Relaxed crystal structures

EuPtAl (Pnma), relaxed in r2SCAN:
{"group": "Pnma", "cell": {"a": 7.26, "b": 4.36, "c": 7.917}, "sites": [["Eu", "4c", 0.0273, 0.25, 0.1762], ["Pt", "4c", 0.2884, 0.25, 0.8831], ["Al", "4c", 0.1396, 0.25, 0.5634]]}

EuMgSi (Pnma), relaxed in r2SCAN:
{"group": "Pnma", "cell": {"a": 7.57, "b": 4.485, "c": 8.397}, "sites": [["Eu", "4c", 0.0171, 0.25, 0.183], ["Si", "4c", 0.2762, 0.25, 0.8885], ["Mg", "4c", 0.1456, 0.25, 0.5644]]}

EuPtSi (Pnma), relaxed in r2SCAN:
{"group": "Pnma", "cell": {"a": 7.311, "b": 4.431, "c": 7.258}, "sites": [["Eu", "4c", 0.0081, 0.25, 0.1866], ["Pt", "4c", 0.3121, 0.25, 0.9042], ["Si", "4c", 0.1732, 0.25, 0.5832]]}

EuPdGe (Pnma), relaxed in r2SCAN:
{"group": "Pnma", "cell": {"a": 7.338, "b": 4.526, "c": 7.519}, "sites": [["Eu", "4c", 0.0099, 0.25, 0.1972], ["Pd", "4c", 0.3089, 0.25, 0.9116], ["Ge", "4c", 0.1854, 0.25, 0.585]]}

EuAuAl (Pnma), relaxed in r2SCAN:
{"group": "Pnma", "cell": {"a": 7.498, "b": 4.616, "c": 7.746}, "sites": [["Eu", "4c", 0.0162, 0.25, 0.1808], ["Au", "4c", 0.2977, 0.25, 0.8906], ["Al", "4c", 0.1545, 0.25, 0.5712]]}

EuMgPt (Pnma), relaxed in r2SCAN:
{"group": "Pnma", "cell": {"a": 7.385, "b": 4.311, "c": 8.549}, "sites": [["Eu", "4c", 0.0334, 0.25, 0.1761], ["Pt", "4c", 0.2699, 0.25, 0.8762], ["Mg", "4c", 0.1353, 0.25, 0.5608]]}

EuRhSb (Pnma), relaxed in r2SCAN:
{"group": "Pnma", "cell": {"a": 7.512, "b": 4.669, "c": 7.731}, "sites": [["Eu", "4c", 0.0168, 0.25, 0.1923], ["Rh", "4c", 0.3131, 0.25, 0.9121], ["Sb", "4c", 0.1824, 0.25, 0.5886]]}

EuPtSb (Pnma), relaxed in r2SCAN:
{"group": "Pnma", "cell": {"a": 7.582, "b": 4.66, "c": 7.94}, "sites": [["Eu", "4c", 0.009, 0.25, 0.1978], ["Pt", "4c", 0.304, 0.25, 0.9157], ["Sb", "4c", 0.186, 0.25, 0.5908]]}
